Relaxed structures from a DFT study of Pb on Ta's site in Ta2O5 (C2/c)

They can include metastable forms and reference structures, such as a clean host or a free molecule. Learned potentials proposed many of the starting structures, and made any amorphous part.

A periodic cell (O120PbTa47, charge -2, atomic moments summing to 0.9 μB), relaxed in r2SCAN:
168
Lattice="-12.8228 0 -0.0563 -3.7247 7.3006 -10.7666 -3.7247 -7.3006 -10.7666" pbc="T T T"
O -8.069 0.25 -20.22
O -10.659 -0.337 -19.517
O -13.144 0.26 -19.008
O -16.012 -0.264 -18.745
O -12.081 -2.092 -18.183
O -18.475 0.338 -17.996
Ta -10.235 -1.183 -17.614
Ta -16.668 1.249 -17.603
O -8.458 -0.496 -17.48
O -14.867 1.934 -17.48
Ta -6.68 -1.205 -17.391
Ta -13.103 1.231 -17.441
O -17.655 -2.099 -16.866
O -11.242 0.353 -16.868
O -17.668 2.81 -16.859
O -7.347 -2.716 -16.288
O -13.742 -0.275 -16.318
O -7.343 2.179 -16.285
O -10.242 -2.163 -16.046
O -16.627 0.276 -16.013
O -10.237 2.708 -16.025
O -12.742 -2.787 -15.509
O -12.737 2.08 -15.497
O -6.341 -0.363 -15.42
Ta -10.897 -3.661 -14.919
O -15.533 -1.946 -14.852
Ta -17.306 -1.225 -14.931
Ta -10.894 1.193 -14.928
Ta -17.318 3.654 -14.924
O -9.122 -4.373 -14.824
O -9.115 0.494 -14.827
O -15.546 2.933 -14.839
Ta -13.763 3.626 -14.768
Ta -7.345 -3.667 -14.711
Ta -13.757 -1.249 -14.742
Ta -7.342 1.204 -14.727
O -11.913 -0.338 -14.197
O -11.903 4.5 -14.195
O -5.516 -2.776 -14.137
O -5.502 2.096 -14.135
O -14.379 -4.497 -13.765
O -14.401 5.118 -13.665
O -8.026 -2.158 -13.611
O -14.437 0.274 -13.643
O -8.01 2.707 -13.604
O -17.329 -5.116 -13.377
O -10.889 -2.697 -13.354
O -17.317 -0.268 -13.355
O -10.888 2.147 -13.351
O -17.324 4.626 -13.358
O -7.017 -4.511 -12.773
O -13.384 -2.047 -12.838
O -7.005 0.356 -12.769
O -13.405 2.765 -12.82
O -7.009 5.235 -12.769
Ta -11.597 -6.059 -12.224
O -9.828 -5.337 -12.154
Ta -5.153 -3.617 -12.189
O -16.242 -2.831 -12.208
Ta -11.599 -1.202 -12.238
O -9.804 -0.481 -12.154
Ta -5.161 1.236 -12.198
O -16.208 1.942 -12.156
Ta -11.556 3.65 -12.238
Ta -5.162 6.136 -12.177
Ta -14.5 -3.673 -12.086
Ta -14.428 1.237 -12.075
O -9.785 4.373 -12.143
Ta -14.416 6.091 -12.08
Ta -8.055 -6.045 -12.046
Ta -8.04 -1.186 -12.045
Ta -8.01 3.682 -12.04
O -12.605 -4.521 -11.478
O -6.192 -2.082 -11.456
O -12.594 0.359 -11.492
O -6.179 2.781 -11.46
O -12.55 5.177 -11.545
O -15.226 -5.155 -11.319
O -15.108 4.543 -11.003
O -8.705 -2.677 -10.92
O -15.093 -0.265 -10.945
O -8.689 2.169 -10.929
O -8.716 7.04 -10.936
O -11.547 -7.029 -10.663
O -11.578 -2.136 -10.663
O -11.565 2.694 -10.658
O -5.167 -4.596 -10.622
O -5.171 0.28 -10.623
O -5.177 5.117 -10.646
O -13.979 6.767 -10.244
O -7.751 -5.192 -10.125
O -14.118 -2.802 -10.139
O -7.68 -0.337 -10.096
O -14.084 2.091 -10.122
O -7.677 4.526 -10.095
Ta -5.893 -6.099 -9.521
O -10.481 -4.348 -9.453
Ta -12.265 -3.658 -9.539
Ta -5.845 -1.233 -9.519
Ta -12.248 1.201 -9.545
Ta -5.836 3.634 -9.516
O -10.471 5.331 -9.471
Ta -12.258 6.07 -9.546
Pb -15.205 -6.124 -9.422
O -4.066 -1.919 -9.427
Ta -15.103 -1.242 -9.382
O -10.47 0.492 -9.448
Ta -8.699 1.206 -9.359
O -4.057 2.936 -9.41
Ta -15.1 3.648 -9.4
Ta -8.72 6.07 -9.365
Ta -8.713 -3.65 -9.35
O -6.857 -2.77 -8.776
O -13.271 -0.335 -8.81
O -6.852 2.091 -8.78
O -13.251 4.498 -8.806
O -13.145 -5.136 -8.69
O -9.363 2.714 -8.258
O -3.089 -4.378 -8.221
O -9.371 -2.138 -8.237
O -2.956 0.275 -8.215
O -2.916 5.164 -8.226
O -12.235 -2.642 -7.988
O -12.248 2.157 -7.968
O -5.831 4.614 -7.956
O -5.843 -5.121 -7.929
O -5.841 -0.263 -7.949
O -8.368 -4.517 -7.417
O -14.75 -2.042 -7.421
O -8.346 0.358 -7.413
O -14.761 2.784 -7.436
Ta -12.912 -1.186 -6.851
Ta -12.921 3.67 -6.86
Ta -6.498 -3.634 -6.834
Ta -6.507 1.237 -6.829
O -11.145 4.377 -6.77
O -4.761 -2.874 -6.668
Ta -9.365 -1.184 -6.658
O -11.137 -0.464 -6.747
O -4.731 1.947 -6.74
Ta -9.368 3.672 -6.68
Ta -2.969 -3.591 -6.626
Ta -2.954 1.24 -6.647
O -7.534 -2.08 -6.094
O -13.935 0.365 -6.114
O -7.52 2.785 -6.105
O -10.04 -2.704 -5.569
O -10.023 2.142 -5.606
O -3.62 -0.259 -5.526
O -12.914 -2.144 -5.276
O -6.505 0.27 -5.265
O -12.916 2.703 -5.289
O -9.017 -0.336 -4.726
O -2.609 2.093 -4.696
O -2.603 -2.746 -4.644
Ta -13.591 1.205 -4.17
Ta -7.193 -1.236 -4.145
O -11.812 0.51 -4.065
O -5.408 -1.928 -4.038
Ta -10.041 1.244 -3.991
Ta -3.638 -1.214 -3.946
O -1.787 -0.327 -3.363
O -8.181 2.089 -3.425
O -4.316 0.292 -2.855
O -7.195 -0.266 -2.58
O -9.699 0.357 -2.068
O -12.468 -0.505 -1.392
O -2.507 0.36 -0.72

A periodic cell (O50PbTa19, charge +1), relaxed in r2SCAN:
70
Lattice="6.4114 -7.3006 0.0282 -7.7548 -2.4335 5.341 -5.068 -7.3006 -5.3974" pbc="T T T"
Pb -3.582 -6.112 -4.207
Ta -0.74 -13.418 -4.132
O -5.491 -6.939 -4.108
Ta -3.568 -10.927 -3.99
O -1.802 -14.946 -3.376
O -1.744 -10.089 -3.413
O -4.219 -9.375 -2.858
O -7.172 -9.963 -2.554
O -0.972 -7.526 -2.576
O -0.748 -12.449 -2.548
O -4.279 -5.305 -2.285
O -3.237 -11.761 -2.029
O 3.112 -9.488 -2.04
O -3.5 -6.56 -1.867
Ta -1.426 -10.941 -1.482
O 0.419 -10.303 -1.455
Ta -7.866 -8.465 -1.464
O -6.097 -12.523 -1.433
Ta -1.366 -5.974 -1.428
Ta -4.346 -13.285 -1.319
O -6.09 -7.77 -1.335
O 0.385 -5.323 -1.325
Ta -4.385 -8.608 -1.193
Ta 2.153 -6.092 -1.23
Ta 2.147 -10.908 -1.004
O -2.492 -14.235 -0.7
O -8.841 -11.831 -0.74
O -2.447 -9.351 -0.74
O 3.949 -6.975 -0.696
O -2.409 -4.485 -0.626
O -5.129 -14.805 -0.523
O -5.015 -10.065 -0.194
O 1.453 -7.611 -0.184
O 1.434 -2.735 -0.188
O -5.007 -5.092 -0.001
O -7.812 -14.331 0.119
O -1.443 -11.852 0.125
O -7.858 -9.437 0.118
O -1.459 -7.025 0.087
O -1.457 -2.18 0.136
O -3.99 -12.528 0.635
O -10.318 -10.243 0.559
O -3.958 -7.693 0.66
O 2.464 -5.204 0.673
O -3.958 -2.775 0.683
Ta -8.509 -10.954 1.196
Ta -2.098 -8.544 1.228
Ta -8.507 -6.064 1.18
O -6.736 -11.69 1.329
O -0.322 -9.239 1.333
O -6.767 -6.84 1.312
Ta -2.048 -3.691 1.32
O -0.284 -4.348 1.397
Ta -4.97 -10.997 1.47
Ta 1.41 -8.424 1.484
Ta -4.984 -6.179 1.471
O -3.136 -10.085 1.977
O -9.541 -7.562 1.986
O -3.115 -5.209 2
O 0.771 -6.892 2.427
O -5.651 -9.464 2.504
O -5.655 -4.659 2.526
O -2.098 -7.55 2.778
O -8.517 -5.111 2.767
O -4.642 -2.067 3.331
O -4.591 -6.976 3.366
Ta -2.735 -10.947 3.949
Ta -2.742 -6.069 3.938
O -0.986 -10.224 4.033
Ta -5.624 -3.653 4.052

A periodic cell (O50PbTa19, charge +1), relaxed in HSE06:
70
Lattice="6.4114 -7.3006 0.0282 -7.7548 -2.4335 5.341 -5.068 -7.3006 -5.3974" pbc="T T T"
Ta -0.861 -13.393 -4.146
O -5.659 -7.02 -4.071
Ta -3.615 -10.947 -3.956
Pb -3.769 -6.366 -4.023
O -1.756 -10.066 -3.379
O -1.852 -14.938 -3.341
O 2.878 -11.778 -2.876
O -4.274 -9.452 -2.847
O -0.861 -7.432 -2.687
O -0.744 -12.453 -2.564
O -7.197 -9.971 -2.582
O -3.216 -11.825 -2.019
O 3.14 -9.347 -1.962
O -3.327 -6.974 -1.977
Ta -1.446 -10.928 -1.535
O 0.439 -10.367 -1.475
Ta -7.862 -8.473 -1.473
O -6.108 -12.646 -1.385
Ta -1.485 -6.106 -1.366
O 0.284 -5.397 -1.361
O -6.082 -7.826 -1.344
Ta 2.07 -6.06 -1.263
Ta -4.365 -13.402 -1.197
Ta -4.325 -8.556 -1.241
Ta 2.205 -10.86 -1.065
O -8.85 -11.854 -0.742
O -2.422 -9.398 -0.707
O 3.905 -6.959 -0.687
O -2.451 -14.255 -0.611
O -2.43 -4.545 -0.579
O -5.016 -14.851 -0.258
O -4.922 -5.181 -0.218
O 1.46 -2.749 -0.151
O -4.951 -10.025 -0.135
O 1.433 -7.571 -0.13
O -7.857 -14.358 0.104
O -1.372 -11.789 0.145
O -7.835 -9.48 0.067
O -1.473 -2.206 0.134
O -1.438 -7.067 0.154
O -10.294 -10.224 0.525
O -3.926 -12.454 0.629
O -3.973 -2.775 0.635
O -3.948 -7.67 0.66
O 2.416 -5.21 0.667
Ta -8.465 -5.887 1.143
Ta -8.487 -10.951 1.161
O -6.728 -11.683 1.329
Ta -2.126 -8.588 1.263
O -6.773 -6.771 1.301
Ta -2.061 -3.701 1.309
O -0.345 -9.243 1.356
Ta -4.97 -6.125 1.376
O -0.31 -4.373 1.397
Ta -4.98 -10.954 1.46
Ta 1.382 -8.433 1.494
O -3.139 -10.073 2.02
O -3.136 -5.219 1.994
O -9.885 -7.323 2.213
O -5.674 -9.457 2.513
O 0.751 -6.978 2.54
O -5.625 -4.624 2.462
O -2.127 -7.583 2.798
O -8.518 -5.051 2.771
O -4.648 -6.975 3.324
O -4.638 -2.105 3.327
Ta -2.784 -6.107 3.923
Ta -2.773 -10.915 3.993
Ta -5.623 -3.681 4.036
O -0.977 -10.255 4.075

A periodic cell (O50PbTa19, charge -1), relaxed in HSE06:
70
Lattice="6.4114 -7.3006 0.0282 -7.7548 -2.4335 5.341 -5.068 -7.3006 -5.3974" pbc="T T T"
Ta -0.769 -13.412 -4.123
O -5.534 -6.917 -4.058
Ta -3.625 -10.978 -3.955
Pb -3.625 -6.109 -3.936
O -1.804 -14.942 -3.361
O -1.781 -10.076 -3.384
O 2.046 -11.787 -2.797
O -4.275 -9.458 -2.836
O -0.769 -12.426 -2.561
O -7.187 -9.985 -2.597
O -0.805 -7.548 -2.58
O -3.274 -11.814 -2.031
O 3.141 -9.374 -1.983
O -3.286 -6.96 -1.932
Ta -1.453 -10.957 -1.456
Ta -7.855 -8.5 -1.461
O -6.09 -12.638 -1.402
Ta -1.433 -6.054 -1.415
Ta -4.338 -13.414 -1.266
O 0.314 -10.231 -1.312
Ta -4.298 -8.523 -1.264
O -6.075 -7.833 -1.343
Ta 2.126 -6.072 -1.251
O 0.346 -5.39 -1.325
Ta 2.095 -10.907 -1.227
O -2.441 -14.26 -0.681
O -8.845 -11.847 -0.737
O -2.454 -9.392 -0.686
O 3.948 -6.956 -0.675
O -2.458 -4.521 -0.685
O -5.012 -14.879 -0.356
O -4.942 -10.012 -0.134
O 1.467 -7.585 -0.142
O -4.949 -5.125 -0.141
O 1.46 -2.726 -0.128
O -7.851 -14.344 0.095
O -1.457 -11.887 0.122
O -7.851 -9.474 0.088
O -1.445 -7.038 0.129
O -1.457 -2.178 0.11
O -10.306 -10.184 0.575
O -3.963 -12.527 0.665
O -3.952 -7.648 0.676
O 2.436 -5.208 0.674
O -3.947 -2.759 0.684
Ta -8.529 -10.965 1.218
Ta -2.113 -8.544 1.243
Ta -8.515 -6.081 1.216
O -6.737 -11.65 1.309
O -6.738 -6.772 1.312
O -0.343 -4.333 1.338
Ta -2.126 -3.662 1.255
Ta -4.968 -10.981 1.423
O -0.335 -9.21 1.361
Ta 1.44 -8.5 1.447
Ta -4.96 -6.098 1.409
O -3.126 -10.071 1.997
O -9.465 -7.595 2.02
O -3.12 -5.21 1.989
O -5.633 -9.474 2.533
O 0.798 -6.98 2.497
O -5.612 -4.622 2.537
O -2.124 -7.563 2.793
O -8.522 -5.096 2.764
O -4.619 -6.972 3.344
O -4.623 -2.096 3.343
Ta -2.776 -10.932 3.941
Ta -2.769 -6.077 3.935
O -0.993 -10.259 4.035
Ta -5.633 -3.646 4.098

A periodic cell (O50PbTa19, charge -2, net moment 1 μB), relaxed in HSE06:
70
Lattice="6.4114 -7.3006 0.0282 -7.7548 -2.4335 5.341 -5.068 -7.3006 -5.3974" pbc="T T T"
Ta -0.81 -13.408 -4.126
O -5.667 -7.026 -4.08
Ta -3.626 -10.965 -3.954
Pb -3.707 -6.12 -3.988
O -1.761 -10.087 -3.395
O -1.837 -14.938 -3.339
O 2.007 -11.694 -2.803
O -4.255 -9.434 -2.843
O -7.18 -9.973 -2.595
O -0.809 -7.559 -2.581
O -0.754 -12.433 -2.546
O -3.258 -11.787 -2.05
O 3.151 -9.357 -1.972
O -3.267 -6.979 -1.811
Ta -1.444 -10.966 -1.454
Ta -7.852 -8.493 -1.457
O -6.092 -12.6 -1.42
Ta -1.466 -6.064 -1.419
Ta -4.348 -13.407 -1.28
O 0.308 -10.208 -1.281
O -6.071 -7.831 -1.331
Ta 2.108 -6.071 -1.258
O 0.336 -5.408 -1.307
Ta 2.092 -10.895 -1.219
Ta -4.288 -8.52 -1.249
O -8.818 -11.874 -0.77
O -2.45 -14.261 -0.67
O -2.447 -9.399 -0.674
O 3.931 -6.951 -0.687
O -2.462 -4.516 -0.672
O -5.062 -14.874 -0.491
O 1.472 -7.601 -0.154
O -4.929 -10.022 -0.127
O -4.941 -5.13 -0.143
O 1.459 -2.741 -0.147
O -7.839 -14.353 0.104
O -1.449 -11.885 0.124
O -7.832 -9.472 0.086
O -1.457 -2.188 0.1
O -1.418 -7.037 0.158
O -10.24 -10.258 0.521
O -3.965 -12.54 0.661
O -3.954 -7.665 0.706
O 2.407 -5.204 0.661
O -3.94 -2.747 0.715
Ta -8.527 -10.97 1.213
Ta -2.101 -8.541 1.235
Ta -8.521 -6.087 1.231
O -6.722 -11.657 1.291
O -6.734 -6.768 1.312
O -0.343 -4.314 1.345
Ta -2.133 -3.658 1.26
Ta -4.963 -10.987 1.432
O -0.331 -9.221 1.386
Ta -4.957 -6.101 1.41
Ta 1.435 -8.485 1.454
O -3.123 -10.067 2.004
O -3.105 -5.219 1.983
O -9.405 -7.561 2.079
O -5.647 -9.475 2.521
O 0.803 -6.936 2.454
O -5.592 -4.628 2.524
O -2.12 -7.575 2.797
O -8.511 -5.062 2.759
O -4.618 -6.978 3.343
O -4.623 -2.09 3.347
Ta -2.769 -10.917 3.948
Ta -2.749 -6.091 3.936
O -0.977 -10.26 4.047
Ta -5.616 -3.655 4.098

A periodic cell (O50PbTa19, charge -3), relaxed in HSE06:
70
Lattice="6.4114 -7.3006 0.0282 -7.7548 -2.4335 5.341 -5.068 -7.3006 -5.3974" pbc="T T T"
O -5.805 -7.12 -4.162
Ta -0.844 -13.392 -4.131
Pb -3.777 -6.13 -4.023
Ta -3.626 -10.95 -3.945
O -1.73 -10.09 -3.4
O -1.865 -14.923 -3.309
O 1.976 -11.571 -2.804
O -4.23 -9.401 -2.846
O -7.17 -9.954 -2.588
O -0.803 -7.56 -2.572
O -0.718 -12.441 -2.525
O -3.236 -11.753 -2.072
O 3.167 -9.322 -1.957
O -3.239 -6.989 -1.709
Ta -1.424 -10.968 -1.458
O -6.084 -12.534 -1.438
Ta -7.853 -8.48 -1.448
Ta -1.492 -6.064 -1.416
Ta -4.354 -13.4 -1.279
O -6.061 -7.819 -1.332
Ta 2.099 -6.049 -1.272
O 0.332 -5.41 -1.282
Ta 2.097 -10.866 -1.207
O 0.302 -10.176 -1.241
Ta -4.281 -8.516 -1.229
O -8.788 -11.887 -0.805
O -2.469 -14.262 -0.651
O -2.431 -9.398 -0.66
O 3.91 -6.93 -0.71
O -2.467 -4.504 -0.66
O -5.147 -14.844 -0.624
O 1.48 -7.602 -0.164
O 1.468 -2.742 -0.155
O -4.907 -10.024 -0.118
O -4.931 -5.124 -0.145
O -7.837 -14.339 0.117
O -1.444 -11.882 0.121
O -7.803 -9.459 0.091
O -1.454 -2.198 0.084
O -1.387 -7.025 0.192
O -10.169 -10.309 0.484
O 2.386 -5.193 0.648
O -3.964 -12.544 0.666
O -3.954 -7.672 0.728
O -3.926 -2.721 0.754
Ta -8.515 -10.966 1.219
Ta -2.082 -8.532 1.224
O -6.699 -11.649 1.274
O -6.726 -6.752 1.314
Ta -8.52 -6.071 1.253
O -0.339 -4.284 1.349
Ta -2.141 -3.64 1.268
O -0.322 -9.221 1.419
Ta -4.946 -6.095 1.411
Ta -4.951 -10.982 1.453
Ta 1.433 -8.447 1.462
O -3.114 -10.056 2.013
O -3.085 -5.219 1.978
O -9.341 -7.527 2.141
O 0.813 -6.88 2.415
O -5.66 -9.462 2.507
O -5.57 -4.617 2.509
O -2.131 -7.577 2.799
O -8.501 -5.02 2.758
O -4.622 -6.967 3.343
O -4.614 -2.074 3.363
Ta -2.705 -6.091 3.939
Ta -2.752 -10.876 3.967
O -0.95 -10.256 4.057
Ta -5.586 -3.662 4.102

A periodic cell (O50PbTa19, net moment 1 μB), relaxed in HSE06:
70
Lattice="6.4114 -7.3006 0.0282 -7.7548 -2.4335 5.341 -5.068 -7.3006 -5.3974" pbc="T T T"
Ta -0.779 -13.411 -4.116
O -5.536 -6.906 -4.054
Ta -3.614 -10.929 -3.999
Pb -3.623 -6.161 -3.848
O -1.803 -14.937 -3.354
O -1.777 -10.065 -3.382
O 2.049 -11.785 -2.811
O -4.268 -9.437 -2.841
O -0.788 -12.408 -2.56
O -7.195 -9.995 -2.579
O -0.809 -7.545 -2.577
O -3.28 -11.768 -2.048
O 3.149 -9.379 -1.982
O -3.28 -6.97 -1.88
Ta -1.399 -10.912 -1.453
Ta -7.846 -8.516 -1.476
Ta -1.409 -6.063 -1.394
Ta -4.237 -13.273 -1.343
O -6.056 -12.726 -1.339
O 0.347 -10.211 -1.291
O -6.081 -7.827 -1.341
O 0.355 -5.375 -1.321
Ta 2.128 -10.922 -1.225
Ta -4.303 -8.544 -1.242
Ta 2.131 -6.069 -1.249
O -2.564 -14.306 -0.676
O -8.846 -11.842 -0.736
O -2.449 -9.394 -0.682
O 3.947 -6.952 -0.666
O -2.446 -4.518 -0.676
O -5.037 -14.964 -0.416
O 1.447 -2.71 -0.17
O -4.946 -10.035 -0.137
O 1.465 -7.567 -0.132
O -4.94 -5.131 -0.149
O -7.833 -14.352 0.099
O -1.487 -11.919 0.081
O -7.851 -9.464 0.089
O -1.436 -7.036 0.149
O -1.454 -2.175 0.118
O -10.315 -10.162 0.563
O -3.984 -12.55 0.657
O -3.956 -7.659 0.688
O 2.441 -5.182 0.677
O -3.942 -2.756 0.686
Ta -8.525 -10.952 1.21
Ta -8.533 -6.083 1.229
O -6.744 -11.647 1.318
Ta -2.118 -8.546 1.257
O -6.749 -6.766 1.294
Ta -2.118 -3.669 1.255
Ta -4.972 -10.987 1.436
O -0.333 -9.21 1.361
Ta 1.439 -8.511 1.438
Ta -4.966 -6.101 1.403
O -0.33 -4.319 1.361
O -3.128 -10.08 1.997
O -9.482 -7.606 2.028
O -3.107 -5.211 1.99
O -5.632 -9.475 2.536
O 0.81 -6.97 2.515
O -5.607 -4.614 2.518
O -2.126 -7.571 2.806
O -8.525 -5.102 2.766
O -4.614 -6.962 3.349
O -4.635 -2.084 3.335
Ta -2.781 -10.926 3.949
Ta -2.785 -6.088 3.94
O -0.997 -10.256 4.019
Ta -5.635 -3.626 4.069

A periodic cell (O50PbTa19, net moment 1 μB), relaxed in HSE06:
70
Lattice="6.4114 -7.3006 0.0282 -7.7548 -2.4335 5.341 -5.068 -7.3006 -5.3974" pbc="T T T"
O 0.536 -14.512 -4.418
Ta -0.925 -13.369 -4.177
Pb -3.949 -6.432 -4.028
Ta -3.604 -10.916 -3.943
O -1.726 -10.074 -3.386
O -1.89 -14.921 -3.331
O 2.923 -11.74 -2.828
O -4.244 -9.423 -2.843
O -0.86 -7.444 -2.671
O -0.653 -12.491 -2.581
O -7.19 -9.949 -2.594
O -3.157 -11.82 -2.057
O 3.147 -9.306 -1.936
O -3.291 -7.008 -1.803
Ta -1.425 -10.958 -1.526
O 0.462 -10.382 -1.48
Ta -7.86 -8.451 -1.472
O -6.101 -12.626 -1.383
O -6.06 -7.817 -1.375
O 0.244 -5.379 -1.37
Ta -1.526 -6.136 -1.34
Ta 2.024 -6.039 -1.302
Ta -4.361 -13.429 -1.192
Ta -4.312 -8.562 -1.199
Ta 2.232 -10.86 -1.074
O -8.821 -11.86 -0.761
O -2.388 -9.429 -0.685
O 3.809 -6.932 -0.75
O -2.442 -14.247 -0.617
O -2.44 -4.567 -0.541
O -5.008 -14.859 -0.326
O -4.92 -5.176 -0.2
O -4.925 -10.038 -0.111
O 1.401 -7.562 -0.145
O 1.466 -2.737 -0.149
O -7.856 -14.35 0.106
O -1.375 -11.827 0.134
O -7.808 -9.466 0.06
O -1.466 -2.269 0.095
O -1.41 -7.065 0.205
O -10.253 -10.235 0.497
O -3.926 -12.459 0.636
O 2.39 -5.206 0.645
O -3.958 -2.764 0.638
O -3.95 -7.691 0.705
Ta -8.5 -10.93 1.16
Ta -8.492 -5.889 1.208
O -6.721 -11.68 1.325
Ta -2.115 -8.598 1.279
O -6.785 -6.764 1.326
Ta -2.055 -3.706 1.317
O -0.338 -9.263 1.367
Ta -4.977 -6.122 1.387
O -0.294 -4.354 1.423
Ta -4.981 -10.967 1.496
Ta 1.378 -8.419 1.478
O -3.116 -5.233 2.001
O -3.14 -10.061 2.055
O -9.868 -7.288 2.26
O -5.719 -9.44 2.477
O 0.737 -6.961 2.513
O -5.59 -4.623 2.465
O -2.117 -7.601 2.822
O -8.519 -4.977 2.776
O -4.659 -6.971 3.327
O -4.62 -2.092 3.325
Ta -2.759 -6.1 3.921
O -0.936 -10.244 4.022
Ta -5.589 -3.663 4.045
Ta -2.756 -10.832 4.069

A periodic cell (O50PbTa19, charge +1), relaxed in DD-RSH-CAM:
70
Lattice="6.4114 -7.3006 0.0282 -7.7548 -2.4335 5.341 -5.068 -7.3006 -5.3974" pbc="T T T"
Ta -0.862 -13.392 -4.153
O -5.65 -6.981 -4.07
Pb -3.759 -6.364 -4.016
Ta -3.611 -10.945 -3.947
O -1.755 -10.055 -3.371
O -1.853 -14.931 -3.335
O 2.889 -11.79 -2.864
O -4.26 -9.461 -2.83
O -0.879 -7.421 -2.706
O -0.764 -12.441 -2.584
O -7.212 -9.964 -2.602
O -3.213 -11.827 -2.022
O 3.141 -9.355 -1.97
O -3.33 -6.981 -1.988
Ta -1.444 -10.93 -1.54
O 0.444 -10.399 -1.472
Ta -7.864 -8.479 -1.481
O -6.108 -12.681 -1.382
Ta -1.489 -6.112 -1.374
O 0.283 -5.433 -1.359
O -6.083 -7.858 -1.346
Ta 2.072 -6.066 -1.254
Ta -4.362 -13.408 -1.188
Ta -4.323 -8.559 -1.237
Ta 2.209 -10.866 -1.065
O -8.85 -11.862 -0.735
O -2.425 -9.406 -0.701
O 3.904 -6.969 -0.68
O -2.448 -14.262 -0.605
O -2.43 -4.553 -0.575
O -4.999 -14.849 -0.236
O -4.905 -5.171 -0.197
O -4.937 -10.014 -0.117
O 1.446 -7.561 -0.108
O 1.475 -2.741 -0.13
O -7.852 -9.488 0.048
O -7.874 -14.367 0.084
O -1.387 -11.796 0.129
O -1.454 -7.076 0.133
O -1.485 -2.211 0.116
O -10.295 -10.215 0.518
O -3.929 -12.452 0.627
O -3.972 -2.769 0.621
O -3.949 -7.661 0.652
O 2.417 -5.203 0.662
Ta -8.466 -5.882 1.134
Ta -8.493 -10.946 1.153
O -6.729 -11.644 1.33
Ta -2.132 -8.582 1.256
O -6.767 -6.735 1.297
Ta -2.062 -3.695 1.299
O -0.349 -9.208 1.358
Ta -4.963 -6.117 1.385
O -0.31 -4.341 1.398
Ta -4.977 -10.948 1.466
Ta 1.384 -8.432 1.502
O -3.139 -10.064 2.025
O -3.132 -5.209 2.001
O -9.886 -7.323 2.222
O -5.659 -9.466 2.532
O -5.609 -4.633 2.483
O 0.766 -6.989 2.562
O -2.143 -7.574 2.78
O -8.532 -5.044 2.752
O -4.649 -6.984 3.318
O -4.639 -2.113 3.321
Ta -2.789 -6.111 3.917
Ta -2.776 -10.921 3.984
Ta -5.621 -3.687 4.046
O -0.979 -10.288 4.074

A periodic cell (O50PbTa19, net moment 1 μB), relaxed in DD-RSH-CAM:
70
Lattice="6.4114 -7.3006 0.0282 -7.7548 -2.4335 5.341 -5.068 -7.3006 -5.3974" pbc="T T T"
O 0.544 -14.473 -4.383
Ta -0.93 -13.369 -4.181
Pb -3.937 -6.43 -4.029
Ta -3.603 -10.913 -3.935
O -1.726 -10.058 -3.379
O -1.889 -14.915 -3.326
O -4.233 -9.432 -2.825
O -3.465 -4.452 -2.838
O -0.877 -7.432 -2.695
O -0.682 -12.476 -2.599
O -7.208 -9.942 -2.612
O -3.156 -11.813 -2.066
O 3.149 -9.319 -1.95
O -3.288 -7.018 -1.798
Ta -1.432 -10.955 -1.536
O 0.462 -10.413 -1.48
Ta -7.863 -8.458 -1.481
O -6.101 -12.659 -1.38
O -6.063 -7.85 -1.369
O 0.252 -5.421 -1.37
Ta -1.528 -6.138 -1.349
Ta 2.034 -6.047 -1.291
Ta -4.362 -13.435 -1.184
Ta -4.308 -8.563 -1.194
Ta 2.233 -10.866 -1.073
O -8.822 -11.87 -0.757
O -2.39 -9.434 -0.68
O 3.816 -6.947 -0.738
O -2.441 -14.254 -0.615
O -2.433 -4.57 -0.535
O -4.997 -14.853 -0.313
O -4.904 -5.171 -0.183
O -4.911 -10.029 -0.094
O 1.416 -7.552 -0.119
O 1.482 -2.73 -0.132
O -7.823 -9.475 0.04
O -7.879 -14.36 0.086
O -1.393 -11.831 0.117
O -1.479 -2.256 0.087
O -1.422 -7.071 0.187
O -10.25 -10.232 0.484
O -3.929 -12.458 0.629
O 2.391 -5.197 0.643
O -3.957 -2.759 0.623
O -3.95 -7.685 0.699
Ta -8.503 -10.925 1.15
Ta -8.493 -5.883 1.191
O -6.721 -11.646 1.321
Ta -2.119 -8.589 1.271
O -6.782 -6.73 1.319
Ta -2.06 -3.7 1.308
O -0.341 -9.231 1.372
Ta -4.974 -6.119 1.393
O -0.297 -4.32 1.423
Ta -4.978 -10.961 1.5
Ta 1.38 -8.418 1.488
O -3.115 -5.222 2.008
O -3.139 -10.053 2.054
O -9.864 -7.279 2.281
O -5.702 -9.454 2.499
O 0.754 -6.968 2.532
O -5.579 -4.632 2.482
O -2.131 -7.591 2.804
O -8.529 -4.976 2.754
O -4.661 -6.981 3.318
O -4.626 -2.101 3.317
Ta -2.765 -6.105 3.914
Ta -2.762 -10.846 4.047
O -0.941 -10.277 4.037
Ta -5.59 -3.672 4.052
